Relaxed structures from a DFT study of an adlayer of TiCp on Al-terminated Al3Ti(110)

They can include metastable forms and reference structures, such as a clean host or a free molecule. Learned potentials proposed many of the starting structures, and made any amorphous part.

A slab (Al88C30H30Ti30, net moment 2.8 μB), relaxed in rev-vdW-DF2 with the first 64 atoms held:
178
Lattice="13.8447 0 0 -3.1364 13.4847 0 0 0 27.5" pbc="T T F"
Al 2.4 0.843 6
Al 9.322 0.843 6
Al 0.277 2.528 6
Al 7.2 2.528 6
Al 5.077 4.214 6
Al 11.999 4.214 6
Al 2.954 5.9 6
Al 9.877 5.9 6
Al 0.832 7.585 6
Al 7.754 7.585 6
Al -1.291 9.271 6
Al 5.631 9.271 6
Al 3.509 10.956 6
Al 10.431 10.956 6
Al 1.386 12.642 6
Al 8.309 12.642 6
Al 0 0 7.355
Ti 6.922 0 7.355
Al 4.8 1.686 7.355
Ti 11.722 1.686 7.355
Ti 2.677 3.371 7.355
Al 9.599 3.371 7.355
Al 0.554 5.057 7.355
Ti 7.477 5.057 7.355
Ti -1.568 6.742 7.355
Al 5.354 6.742 7.355
Ti 3.232 8.428 7.355
Al 10.154 8.428 7.355
Al 1.109 10.114 7.355
Ti 8.031 10.114 7.355
Ti -1.014 11.799 7.355
Al 5.909 11.799 7.355
Al 2.4 0.843 8.71
Al 9.322 0.843 8.71
Al 0.277 2.528 8.71
Al 7.2 2.528 8.71
Al 5.077 4.214 8.71
Al 11.999 4.214 8.71
Al 2.954 5.9 8.71
Al 9.877 5.9 8.71
Al 0.832 7.585 8.71
Al 7.754 7.585 8.71
Al -1.291 9.271 8.71
Al 5.631 9.271 8.71
Al 3.509 10.956 8.71
Al 10.431 10.956 8.71
Al 1.386 12.642 8.71
Al 8.309 12.642 8.71
Ti 0 0 10.066
Al 6.922 0 10.066
Ti 4.8 1.686 10.066
Al 11.722 1.686 10.066
Al 2.677 3.371 10.066
Ti 9.599 3.371 10.066
Ti 0.554 5.057 10.066
Al 7.477 5.057 10.066
Al -1.568 6.742 10.066
Ti 5.354 6.742 10.066
Al 3.232 8.428 10.066
Ti 10.154 8.428 10.066
Ti 1.109 10.114 10.066
Al 8.031 10.114 10.066
Al -1.014 11.799 10.066
Ti 5.909 11.799 10.066
Al 2.406 0.844 11.441
Al 9.329 0.835 11.386
Al 11.99 4.2 11.385
Al 2.945 5.901 11.44
Al 9.877 5.893 11.357
Al 0.834 7.612 11.438
Al -1.295 9.27 11.4
Al 5.64 9.283 11.376
Al 10.428 10.935 11.397
Al 3.505 10.956 11.381
Al 8.306 12.627 11.389
Al 0.279 2.526 11.46
Al 7.213 2.534 11.462
Al 5.071 4.22 11.47
Al 7.774 7.594 11.454
Al 1.383 12.628 11.497
Ti 6.938 0.017 12.74
Al 0.566 5.043 12.748
Ti 7.49 5.062 12.738
Al 5.354 6.756 12.743
Ti 8.032 10.103 12.735
Al -3.128 13.479 12.732
Ti 11.722 1.645 12.789
Al 4.803 1.722 12.813
Ti 2.671 3.379 12.818
Ti 12.281 6.708 12.804
Ti 3.251 8.446 12.781
Ti -1.028 11.794 12.81
Al 9.606 3.351 12.947
Al 5.928 11.794 12.943
Al 10.142 8.412 13.007
Al 1.111 10.122 13.027
Al 9.363 0.841 14.036
Al 12.054 4.179 14.014
Al 9.876 5.881 13.976
Al -1.275 9.248 14.03
Al 5.651 9.24 14.007
Al 10.438 10.942 14.038
Al 3.513 10.957 14.017
Al 8.345 12.609 14.03
Al 2.403 0.798 14.147
Al 2.949 5.905 14.147
Al 0.82 7.531 14.118
Al 0.263 2.476 14.197
Al 7.197 2.5 14.24
Al 7.734 7.589 14.197
Al 5.122 4.26 14.258
Al 1.429 12.688 14.266
Ti 0.395 5.079 15.427
Ti 10.609 13.3 15.398
Ti 7.607 5.039 15.495
Ti 5.418 6.848 15.457
Ti 3.973 13.369 15.482
Ti 4.892 1.664 15.567
H 9.958 3.165 16.026
H 6.309 11.467 15.953
H 10.634 5.801 16.144
H 3.249 8.848 16.195
H 1.992 1.996 16.438
H 3.518 4.188 16.489
C 9.715 5.351 16.52
C 9.424 3.95 16.563
C 5.604 12.026 16.569
C 3.967 8.231 16.731
H 10.374 10.518 16.802
H 3.884 10.603 16.839
H 9.821 0.472 16.948
C 2.986 2.054 16.867
C 3.786 3.225 16.91
H 2.816 6.352 16.932
H 12.204 6.776 17.011
H 5.789 9.526 17.014
C 4.32 11.58 16.987
C 10.399 11.584 17.021
H 8.228 12.13 17.04
H 11.795 4.077 17.069
C 3.737 6.888 17.105
C 5.293 8.567 17.114
C 5.789 13.348 17.056
C 12.735 4.597 17.201
C -0.904 6.004 17.219
C 9.263 12.436 17.154
C 8.771 6.027 17.343
H -1.27 11.967 17.343
C 8.308 3.775 17.404
C -2.291 12.34 17.361
C 3.692 1.012 17.532
C 0.131 3.973 17.5
C 0.454 6.25 17.528
H 8.77 7.094 17.54
C 12.86 0.229 17.571
H 7.817 2.83 17.593
H 0.292 2.906 17.603
C 4.975 2.911 17.615
H 0.912 7.23 17.634
C 0.426 0.165 17.709
C 1.094 4.993 17.71
C 4.909 6.387 17.727
C 5.87 7.433 17.731
C 3.71 12.62 17.725
H 0.219 13.475 17.673
C 7.755 0.227 17.771
H 12.241 1.105 17.759
H 5.795 3.588 17.808
C 7.898 5.049 17.881
C 4.908 1.556 18.006
H 2.119 4.825 18.023
H 1.07 0.963 18.059
H 5.003 5.409 18.183
H 6.85 7.415 18.188
H 2.733 12.554 18.191
H 7.623 1.149 18.323
H 5.629 1.046 18.627
H 7.088 5.232 18.579

A slab (Al88C35H35Ti31, net moment 5 μB), relaxed in rev-vdW-DF2 with the first 64 atoms held:
189
Lattice="13.8447 0 0 -3.1364 13.4847 0 0 0 27.5" pbc="T T F"
Al 2.4 0.843 6
Al 9.322 0.843 6
Al 0.277 2.528 6
Al 7.2 2.528 6
Al 5.077 4.214 6
Al 11.999 4.214 6
Al 2.954 5.9 6
Al 9.877 5.9 6
Al 0.832 7.585 6
Al 7.754 7.585 6
Al -1.291 9.271 6
Al 5.631 9.271 6
Al 3.509 10.956 6
Al 10.431 10.956 6
Al 1.386 12.642 6
Al 8.309 12.642 6
Al 0 0 7.355
Ti 6.922 0 7.355
Al 4.8 1.686 7.355
Ti 11.722 1.686 7.355
Ti 2.677 3.371 7.355
Al 9.599 3.371 7.355
Al 0.554 5.057 7.355
Ti 7.477 5.057 7.355
Ti -1.568 6.742 7.355
Al 5.354 6.742 7.355
Ti 3.232 8.428 7.355
Al 10.154 8.428 7.355
Al 1.109 10.114 7.355
Ti 8.031 10.114 7.355
Ti -1.014 11.799 7.355
Al 5.909 11.799 7.355
Al 2.4 0.843 8.71
Al 9.322 0.843 8.71
Al 0.277 2.528 8.71
Al 7.2 2.528 8.71
Al 5.077 4.214 8.71
Al 11.999 4.214 8.71
Al 2.954 5.9 8.71
Al 9.877 5.9 8.71
Al 0.832 7.585 8.71
Al 7.754 7.585 8.71
Al -1.291 9.271 8.71
Al 5.631 9.271 8.71
Al 3.509 10.956 8.71
Al 10.431 10.956 8.71
Al 1.386 12.642 8.71
Al 8.309 12.642 8.71
Ti 0 0 10.066
Al 6.922 0 10.066
Ti 4.8 1.686 10.066
Al 11.722 1.686 10.066
Al 2.677 3.371 10.066
Ti 9.599 3.371 10.066
Ti 0.554 5.057 10.066
Al 7.477 5.057 10.066
Al -1.568 6.742 10.066
Ti 5.354 6.742 10.066
Al 3.232 8.428 10.066
Ti 10.154 8.428 10.066
Ti 1.109 10.114 10.066
Al 8.031 10.114 10.066
Al -1.014 11.799 10.066
Ti 5.909 11.799 10.066
Al 9.318 0.837 11.371
Al 0.279 2.528 11.448
Al 11.989 4.202 11.387
Al 9.877 5.897 11.352
Al 0.841 7.599 11.402
Al -1.288 9.267 11.357
Al 5.643 9.284 11.376
Al 3.515 10.96 11.395
Al 8.301 12.628 11.358
Al 2.4 0.844 11.475
Al 7.203 2.531 11.475
Al 5.072 4.216 11.476
Al 2.951 5.898 11.456
Al 7.776 7.598 11.451
Al 10.426 10.931 11.455
Al 1.389 12.638 11.479
Ti 7.492 5.066 12.741
Ti 8.041 10.109 12.742
Ti -1.013 11.779 12.737
Ti 6.918 0.012 12.765
Al 4.782 1.704 12.835
Ti 11.703 1.657 12.755
Ti 2.676 3.368 12.83
Al 0.579 5.035 12.754
Ti -1.541 6.714 12.793
Al 5.359 6.758 12.752
Ti 3.255 8.45 12.78
Al 10.705 13.477 12.757
Al 5.925 11.79 12.948
Al 9.6 3.359 12.956
Al 10.15 8.42 12.996
Al 1.133 10.124 12.988
Al 9.318 0.836 13.992
Al 12.06 4.181 14.02
Al 9.906 5.891 13.969
Al 0.866 7.517 14.046
Al -1.278 9.217 13.973
Al 5.669 9.249 14.007
Al 3.539 10.974 14.045
Al 8.366 12.614 13.968
Al 0.263 2.487 14.163
Al 2.971 5.896 14.18
Al 7.766 7.598 14.188
Al 10.427 10.92 14.196
Al 2.358 0.755 14.26
Al 7.171 2.499 14.265
Al 5.138 4.273 14.267
Al 1.433 12.69 14.27
Ti 7.673 5.058 15.488
Ti 0.357 5.166 15.453
Ti 5.486 6.878 15.47
Ti -0.967 11.57 15.478
Ti 10.631 13.295 15.496
Ti 4.818 1.684 15.604
Ti 3.934 13.43 15.581
H 10.049 3.177 15.992
H 1.384 9.672 15.984
H 10.888 0.53 16.101
H 10.712 5.805 16.139
H 3.493 9.051 16.211
H 6.524 12.011 16.19
H 2.04 2.716 16.272
H -1.031 8.504 16.293
C 9.509 3.95 16.54
C 9.795 5.351 16.517
C -0.754 9.494 16.647
C 0.547 10.072 16.555
C 11.792 0.335 16.66
H 12.701 2.359 16.678
H 4.051 4.434 16.677
C 4.175 8.395 16.743
C 2.959 2.497 16.804
C 5.705 12.43 16.772
H 6.084 9.577 16.945
C 12.764 1.318 16.967
C 4.027 3.403 17.007
H 2.904 6.611 16.997
H 4.295 10.696 16.96
H 12.181 6.859 17.146
C 5.529 8.655 17.091
C 4.521 11.735 17.133
H 9.48 1.058 17.244
C 3.862 7.081 17.152
H 8.533 11.638 17.175
C 9.066 12.584 17.223
C 8.737 0.271 17.284
C 8.846 6.01 17.345
C -0.858 6.146 17.298
C 0.535 11.275 17.291
H 1.351 11.983 17.345
H 2.697 0.375 17.407
C 3.303 1.27 17.423
C 8.388 3.758 17.37
H 11.892 4.199 17.36
C -1.013 4.74 17.385
C -1.562 10.343 17.448
H 7.909 2.805 17.549
C 0.511 6.463 17.477
H 0.934 7.464 17.506
C 0.269 4.183 17.62
H 8.848 7.076 17.552
C -0.054 0.685 17.719
C 5.038 2.732 17.746
C 1.207 5.24 17.68
C 6.038 7.5 17.727
H 11.247 10.15 17.714
H 0.495 3.142 17.804
C 5.013 6.519 17.767
C -0.76 11.445 17.845
C 7.495 0.386 17.945
C 7.969 5.024 17.862
H 2.256 5.108 17.921
C 3.697 12.623 17.861
C 10.294 12.807 17.877
C 4.578 1.416 18.009
H 0.824 1.157 18.149
H 5.971 3.169 18.08
H 5.068 5.545 18.243
H 7.018 7.426 18.177
H 2.778 12.348 18.364
H 7.15 1.253 18.495
H 10.819 12.071 18.468
H -1.051 12.257 18.503
H 5.078 0.668 18.608
H 7.148 5.193 18.552

A slab (Al88C35H35Ti31, net moment 5 μB), relaxed in rev-vdW-DF2 with the first 64 atoms held:
189
Lattice="13.8447 0 0 -3.1364 13.4847 0 0 0 27.5" pbc="T T F"
Al 2.4 0.843 6
Al 9.322 0.843 6
Al 0.277 2.528 6
Al 7.2 2.528 6
Al 5.077 4.214 6
Al 11.999 4.214 6
Al 2.954 5.9 6
Al 9.877 5.9 6
Al 0.832 7.585 6
Al 7.754 7.585 6
Al -1.291 9.271 6
Al 5.631 9.271 6
Al 3.509 10.956 6
Al 10.431 10.956 6
Al 1.386 12.642 6
Al 8.309 12.642 6
Al 0 0 7.355
Ti 6.922 0 7.355
Al 4.8 1.686 7.355
Ti 11.722 1.686 7.355
Ti 2.677 3.371 7.355
Al 9.599 3.371 7.355
Al 0.554 5.057 7.355
Ti 7.477 5.057 7.355
Ti -1.568 6.742 7.355
Al 5.354 6.742 7.355
Ti 3.232 8.428 7.355
Al 10.154 8.428 7.355
Al 1.109 10.114 7.355
Ti 8.031 10.114 7.355
Ti -1.014 11.799 7.355
Al 5.909 11.799 7.355
Al 2.4 0.843 8.71
Al 9.322 0.843 8.71
Al 0.277 2.528 8.71
Al 7.2 2.528 8.71
Al 5.077 4.214 8.71
Al 11.999 4.214 8.71
Al 2.954 5.9 8.71
Al 9.877 5.9 8.71
Al 0.832 7.585 8.71
Al 7.754 7.585 8.71
Al -1.291 9.271 8.71
Al 5.631 9.271 8.71
Al 3.509 10.956 8.71
Al 10.431 10.956 8.71
Al 1.386 12.642 8.71
Al 8.309 12.642 8.71
Ti 0 0 10.066
Al 6.922 0 10.066
Ti 4.8 1.686 10.066
Al 11.722 1.686 10.066
Al 2.677 3.371 10.066
Ti 9.599 3.371 10.066
Ti 0.554 5.057 10.066
Al 7.477 5.057 10.066
Al -1.568 6.742 10.066
Ti 5.354 6.742 10.066
Al 3.232 8.428 10.066
Ti 10.154 8.428 10.066
Ti 1.109 10.114 10.066
Al 8.031 10.114 10.066
Al -1.014 11.799 10.066
Ti 5.909 11.799 10.066
Al 9.317 0.837 11.37
Al 0.278 2.529 11.448
Al 11.989 4.203 11.388
Al 9.877 5.898 11.353
Al 0.841 7.599 11.403
Al -1.288 9.268 11.359
Al 5.643 9.284 11.375
Al 3.514 10.961 11.394
Al 8.3 12.628 11.358
Al 2.399 0.845 11.475
Al 7.203 2.532 11.476
Al 5.071 4.217 11.476
Al 2.951 5.898 11.456
Al 7.776 7.598 11.451
Al 10.426 10.931 11.455
Al 1.388 12.638 11.479
Ti 7.491 5.067 12.742
Ti 8.04 10.109 12.741
Ti -1.015 11.781 12.737
Ti 6.915 0.012 12.764
Al 4.78 1.705 12.834
Ti 11.701 1.657 12.755
Ti 2.675 3.369 12.831
Al 0.579 5.038 12.755
Ti -1.542 6.716 12.794
Al 5.358 6.759 12.752
Ti 3.254 8.451 12.78
Al 10.702 13.478 12.756
Al 5.922 11.79 12.945
Al 9.6 3.36 12.957
Al 10.15 8.422 12.997
Al 1.131 10.124 12.988
Al 9.313 0.834 13.99
Al 12.06 4.183 14.022
Al 9.907 5.893 13.97
Al 0.865 7.521 14.049
Al -1.279 9.22 13.977
Al 5.668 9.25 14.006
Al 3.536 10.975 14.042
Al 8.361 12.614 13.966
Al 0.262 2.49 14.162
Al 2.971 5.898 14.18
Al 7.767 7.599 14.188
Al 10.423 10.922 14.197
Al 2.354 0.758 14.259
Al 7.17 2.5 14.265
Al 5.138 4.275 14.267
Al 1.428 12.691 14.269
Ti 7.676 5.058 15.489
Ti 0.362 5.168 15.456
Ti 5.49 6.878 15.47
Ti -0.976 11.58 15.478
Ti 10.62 13.302 15.494
Ti 4.813 1.687 15.604
Ti 3.925 13.432 15.577
H 10.051 3.174 15.993
H 1.405 9.735 16.013
H 10.901 0.636 16.084
H 10.715 5.8 16.145
H 3.496 9.047 16.208
H 6.513 12.016 16.164
H 2.039 2.724 16.278
H -0.986 8.514 16.294
C 9.51 3.946 16.541
C 9.798 5.347 16.521
C -0.736 9.511 16.65
C 0.553 10.117 16.574
C 11.789 0.402 16.653
H 12.769 2.388 16.697
H 4.055 4.436 16.684
C 4.18 8.394 16.741
C 2.958 2.502 16.809
C 5.698 12.428 16.755
H 6.087 9.577 16.948
H 4.291 10.691 16.937
C 12.794 1.343 16.976
C 4.028 3.405 17.013
H 2.909 6.61 16.991
H 12.187 6.868 17.132
C 3.867 7.08 17.149
C 5.532 8.655 17.092
C 4.516 11.73 17.115
H 8.453 11.703 17.141
H 9.473 1.052 17.24
C 9.017 12.63 17.2
C 8.731 0.265 17.277
C 8.849 6.005 17.349
C -0.852 6.157 17.295
C 0.506 11.319 17.312
H 2.694 0.378 17.401
C 3.301 1.272 17.422
C 8.387 3.754 17.37
H 11.901 4.21 17.373
C -1.005 4.752 17.395
C -1.573 10.342 17.442
H 1.303 12.047 17.375
H 7.907 2.801 17.546
C 0.517 6.478 17.472
H 0.939 7.479 17.494
C 0.278 4.199 17.636
H 8.851 7.07 17.559
C -0.049 0.666 17.724
C 5.039 2.729 17.748
C 1.214 5.257 17.686
C 6.042 7.5 17.728
H 11.238 10.126 17.695
H 0.507 3.161 17.833
C 5.017 6.518 17.766
C -0.8 11.46 17.85
C 7.492 0.373 17.944
C 7.969 5.019 17.864
H 2.262 5.128 17.93
C 3.693 12.611 17.853
C 10.25 12.798 17.861
C 4.577 1.413 18.006
H 5.973 3.163 18.083
H 0.839 1.107 18.167
H 5.071 5.544 18.242
H 7.021 7.426 18.179
H 10.745 12.034 18.442
H 2.777 12.329 18.356
H 7.149 1.237 18.502
H -1.117 12.266 18.503
H 5.076 0.662 18.602
H 7.148 5.188 18.552

A slab (Al88C35H35Ti31, net moment 3.6 μB), relaxed in rev-vdW-DF2 with the first 64 atoms held:
189
Lattice="13.8447 0 0 -3.1364 13.4847 0 0 0 27.5" pbc="T T F"
Al 2.4 0.843 6
Al 9.322 0.843 6
Al 0.277 2.528 6
Al 7.2 2.528 6
Al 5.077 4.214 6
Al 11.999 4.214 6
Al 2.954 5.9 6
Al 9.877 5.9 6
Al 0.832 7.585 6
Al 7.754 7.585 6
Al -1.291 9.271 6
Al 5.631 9.271 6
Al 3.509 10.956 6
Al 10.431 10.956 6
Al 1.386 12.642 6
Al 8.309 12.642 6
Al 0 0 7.355
Ti 6.922 0 7.355
Al 4.8 1.686 7.355
Ti 11.722 1.686 7.355
Ti 2.677 3.371 7.355
Al 9.599 3.371 7.355
Al 0.554 5.057 7.355
Ti 7.477 5.057 7.355
Ti -1.568 6.742 7.355
Al 5.354 6.742 7.355
Ti 3.232 8.428 7.355
Al 10.154 8.428 7.355
Al 1.109 10.114 7.355
Ti 8.031 10.114 7.355
Ti -1.014 11.799 7.355
Al 5.909 11.799 7.355
Al 2.4 0.843 8.71
Al 9.322 0.843 8.71
Al 0.277 2.528 8.71
Al 7.2 2.528 8.71
Al 5.077 4.214 8.71
Al 11.999 4.214 8.71
Al 2.954 5.9 8.71
Al 9.877 5.9 8.71
Al 0.832 7.585 8.71
Al 7.754 7.585 8.71
Al -1.291 9.271 8.71
Al 5.631 9.271 8.71
Al 3.509 10.956 8.71
Al 10.431 10.956 8.71
Al 1.386 12.642 8.71
Al 8.309 12.642 8.71
Ti 0 0 10.066
Al 6.922 0 10.066
Ti 4.8 1.686 10.066
Al 11.722 1.686 10.066
Al 2.677 3.371 10.066
Ti 9.599 3.371 10.066
Ti 0.554 5.057 10.066
Al 7.477 5.057 10.066
Al -1.568 6.742 10.066
Ti 5.354 6.742 10.066
Al 3.232 8.428 10.066
Ti 10.154 8.428 10.066
Ti 1.109 10.114 10.066
Al 8.031 10.114 10.066
Al -1.014 11.799 10.066
Ti 5.909 11.799 10.066
Al 9.319 0.842 11.389
Al 11.985 4.198 11.389
Al 9.876 5.893 11.363
Al 0.839 7.6 11.395
Al -1.287 9.268 11.363
Al 5.643 9.287 11.366
Al 10.429 10.931 11.444
Al 3.514 10.962 11.383
Al 8.304 12.632 11.357
Al 2.403 0.846 11.465
Al 0.278 2.528 11.462
Al 7.202 2.531 11.471
Al 5.069 4.216 11.472
Al 2.948 5.898 11.453
Al 7.774 7.597 11.457
Al 1.39 12.638 11.48
Al 0.572 5.028 12.747
Ti 7.482 5.064 12.732
Ti 8.045 10.113 12.74
Ti -1.012 11.784 12.743
Al 0.009 0.009 12.755
Ti 6.922 0.015 12.77
Al 4.783 1.703 12.829
Ti 11.7 1.66 12.767
Ti 2.677 3.368 12.828
Ti -1.548 6.707 12.8
Al 5.354 6.759 12.754
Ti 3.253 8.454 12.771
Al 9.589 3.357 12.961
Al 10.14 8.412 12.99
Al 1.126 10.122 12.992
Al 5.94 11.806 12.951
Al 9.337 0.843 14.034
Al 12.038 4.171 14.026
Al 9.889 5.893 13.987
Al 0.86 7.524 14.032
Al -1.291 9.191 13.983
Al 5.671 9.259 13.984
Al 3.539 10.986 14.014
Al 8.39 12.62 13.98
Al 2.381 0.754 14.232
Al 0.273 2.492 14.205
Al 2.956 5.91 14.174
Al 7.751 7.612 14.206
Al 10.452 10.916 14.158
Al 7.16 2.506 14.261
Al 5.114 4.282 14.257
Al 1.438 12.685 14.274
Ti 0.315 5.203 15.42
Ti 7.605 5.098 15.477
Ti 5.419 6.903 15.48
Ti -0.931 11.501 15.481
Ti 10.661 13.269 15.477
Ti 4.817 1.663 15.597
Ti 3.915 13.431 15.592
H 3.486 9.186 16.032
H 1.268 9.376 15.971
H 9.771 3.067 16.117
H 6.098 11.496 16.134
H 7.696 12.593 16.113
H 2.781 3.769 16.19
H 10.624 5.629 16.266
H 11.647 1.698 16.378
H -1.247 8.508 16.487
C 8.635 12.942 16.532
C 9.269 3.883 16.636
C 9.674 5.252 16.637
C 4.106 8.526 16.628
C 0.512 9.901 16.553
C 12.135 0.817 16.785
H 2.011 1.262 16.836
C 3.35 3.058 16.781
C -0.829 9.47 16.774
C 5.458 12.118 16.758
H 2.732 6.824 16.899
H 6.048 9.634 16.894
H 9.745 0.56 17.018
C 5.45 8.741 17.035
C 2.96 1.729 17.084
C 3.707 7.25 17.076
H 11.989 3.921 17.246
H 5.22 4.178 17.236
H 12.033 6.624 17.227
H 3.717 10.772 17.194
C 0.687 11.145 17.197
H 1.592 11.738 17.177
C 9.541 12.096 17.228
C 5.711 13.459 17.162
C 4.635 3.274 17.339
C -0.973 4.55 17.316
C -0.951 5.97 17.327
H 9.475 11.013 17.263
C 4.183 11.746 17.263
C 8.077 3.794 17.388
C 8.728 5.997 17.394
H 7.474 2.904 17.494
H 0.727 3.09 17.521
C 0.367 4.108 17.49
C 0.385 6.403 17.511
C 13.268 0.792 17.627
C 1.198 5.245 17.623
H 8.788 7.064 17.591
H 0.712 7.435 17.606
C -1.476 10.453 17.565
C 5.874 7.593 17.741
C 4.018 1.116 17.801
H 2.259 5.208 17.84
C 4.798 6.666 17.772
C -0.541 11.491 17.822
C 7.736 0.415 17.906
C 7.74 5.09 17.855
H 11.355 10.383 17.943
C 10.465 12.929 17.898
C 5.044 2.077 17.969
C 3.652 12.853 17.964
H -0.075 1.649 18.057
H 4.016 0.112 18.2
H 6.834 7.489 18.231
H 4.771 5.723 18.308
H 7.705 1.353 18.444
H -0.71 12.375 18.425
H 6.895 5.322 18.493
H 2.729 12.862 18.532
H 5.942 1.944 18.554
H -2.6 12.609 18.576

A slab (Al88C35H35Ti31, net moment 1.6 μB), relaxed in rev-vdW-DF2 with the first 64 atoms held:
189
Lattice="13.8447 0 0 -3.1364 13.4847 0 0 0 27.5" pbc="T T F"
Al 2.4 0.843 6
Al 9.322 0.843 6
Al 0.277 2.528 6
Al 7.2 2.528 6
Al 5.077 4.214 6
Al 11.999 4.214 6
Al 2.954 5.9 6
Al 9.877 5.9 6
Al 0.832 7.585 6
Al 7.754 7.585 6
Al -1.291 9.271 6
Al 5.631 9.271 6
Al 3.509 10.956 6
Al 10.431 10.956 6
Al 1.386 12.642 6
Al 8.309 12.642 6
Al 0 0 7.355
Ti 6.922 0 7.355
Al 4.8 1.686 7.355
Ti 11.722 1.686 7.355
Ti 2.677 3.371 7.355
Al 9.599 3.371 7.355
Al 0.554 5.057 7.355
Ti 7.477 5.057 7.355
Ti -1.568 6.742 7.355
Al 5.354 6.742 7.355
Ti 3.232 8.428 7.355
Al 10.154 8.428 7.355
Al 1.109 10.114 7.355
Ti 8.031 10.114 7.355
Ti -1.014 11.799 7.355
Al 5.909 11.799 7.355
Al 2.4 0.843 8.71
Al 9.322 0.843 8.71
Al 0.277 2.528 8.71
Al 7.2 2.528 8.71
Al 5.077 4.214 8.71
Al 11.999 4.214 8.71
Al 2.954 5.9 8.71
Al 9.877 5.9 8.71
Al 0.832 7.585 8.71
Al 7.754 7.585 8.71
Al -1.291 9.271 8.71
Al 5.631 9.271 8.71
Al 3.509 10.956 8.71
Al 10.431 10.956 8.71
Al 1.386 12.642 8.71
Al 8.309 12.642 8.71
Ti 0 0 10.066
Al 6.922 0 10.066
Ti 4.8 1.686 10.066
Al 11.722 1.686 10.066
Al 2.677 3.371 10.066
Ti 9.599 3.371 10.066
Ti 0.554 5.057 10.066
Al 7.477 5.057 10.066
Al -1.568 6.742 10.066
Ti 5.354 6.742 10.066
Al 3.232 8.428 10.066
Ti 10.154 8.428 10.066
Ti 1.109 10.114 10.066
Al 8.031 10.114 10.066
Al -1.014 11.799 10.066
Ti 5.909 11.799 10.066
Al 9.317 0.838 11.371
Al 0.278 2.528 11.449
Al 11.989 4.202 11.387
Al 9.877 5.897 11.353
Al 0.841 7.599 11.402
Al -1.288 9.268 11.358
Al 5.643 9.284 11.376
Al 3.514 10.961 11.395
Al 8.3 12.628 11.359
Al 2.399 0.844 11.474
Al 7.203 2.532 11.474
Al 5.071 4.217 11.475
Al 2.951 5.898 11.457
Al 7.776 7.598 11.451
Al 10.426 10.931 11.456
Al 1.388 12.638 11.478
Ti 7.491 5.067 12.741
Ti 8.04 10.11 12.742
Ti -1.015 11.781 12.736
Ti 6.916 0.014 12.768
Al 4.78 1.706 12.833
Ti 11.702 1.658 12.755
Ti 2.676 3.369 12.833
Al 0.579 5.037 12.754
Ti -1.542 6.715 12.793
Al 5.358 6.759 12.752
Ti 3.254 8.451 12.78
Al 10.703 13.478 12.757
Al 5.923 11.791 12.948
Al 9.6 3.361 12.955
Al 10.15 8.421 12.996
Al 1.131 10.125 12.988
Al 9.318 0.838 13.992
Al 12.058 4.181 14.02
Al 9.906 5.893 13.969
Al 0.864 7.52 14.047
Al -1.28 9.217 13.976
Al 5.668 9.25 14.007
Al 3.537 10.975 14.044
Al 8.365 12.615 13.968
Al 0.261 2.488 14.164
Al 2.969 5.899 14.182
Al 7.766 7.6 14.188
Al 10.426 10.921 14.196
Al 2.357 0.755 14.257
Al 7.171 2.502 14.259
Al 5.138 4.276 14.265
Al 1.431 12.693 14.266
Ti 7.673 5.058 15.488
Ti 0.356 5.168 15.451
Ti 5.489 6.88 15.472
Ti -0.968 11.572 15.476
Ti 10.628 13.296 15.497
Ti 4.818 1.688 15.602
Ti 3.934 13.432 15.581
H 10.045 3.175 15.996
H 1.395 9.696 15.992
H 10.886 0.539 16.1
H 10.713 5.8 16.139
H 3.495 9.053 16.211
H 6.523 12.018 16.191
H 2.046 2.738 16.261
H -1.011 8.513 16.308
C 9.506 3.95 16.542
C 9.795 5.35 16.516
C 0.556 10.093 16.561
C 11.788 0.341 16.66
H 12.701 2.363 16.678
H 4.066 4.441 16.684
C 4.178 8.398 16.744
C -0.74 9.506 16.658
C 2.961 2.511 16.798
C 5.704 12.436 16.772
H 6.087 9.581 16.946
C 12.762 1.322 16.967
C 4.033 3.409 17.011
H 2.907 6.615 17
H 4.298 10.698 16.96
H 12.182 6.862 17.14
C 5.531 8.659 17.092
C 4.521 11.738 17.133
H 9.475 1.064 17.245
C 3.864 7.085 17.154
H 8.525 11.644 17.175
C 9.06 12.589 17.222
C 8.733 0.276 17.285
C 8.848 6.013 17.344
C -0.858 6.149 17.295
C 0.536 11.3 17.291
H 1.345 12.017 17.339
H 2.684 0.386 17.383
C 3.296 1.278 17.409
C 8.385 3.762 17.374
H 11.892 4.203 17.36
C -1.013 4.743 17.384
C 0.512 6.466 17.473
H 8.851 7.079 17.549
H 0.936 7.466 17.502
C -1.555 10.354 17.454
H 7.905 2.81 17.556
C 0.269 4.185 17.618
C -0.058 0.687 17.72
C 5.037 2.727 17.749
C 1.207 5.242 17.677
C 6.041 7.505 17.729
H 11.256 10.156 17.722
H 0.495 3.144 17.802
C 5.016 6.523 17.769
C -0.76 11.464 17.845
C 7.492 0.386 17.948
C 7.969 5.03 17.864
H 2.256 5.11 17.916
C 3.696 12.623 17.863
C 10.288 12.809 17.877
C 4.57 1.412 18
H 5.971 3.158 18.09
H 0.82 1.158 18.152
H 5.07 5.55 18.246
H 7.021 7.431 18.179
H 2.78 12.343 18.367
H 7.146 1.253 18.499
H 10.811 12.073 18.469
H -1.056 12.277 18.499
H 5.063 0.657 18.597
H 7.149 5.201 18.553
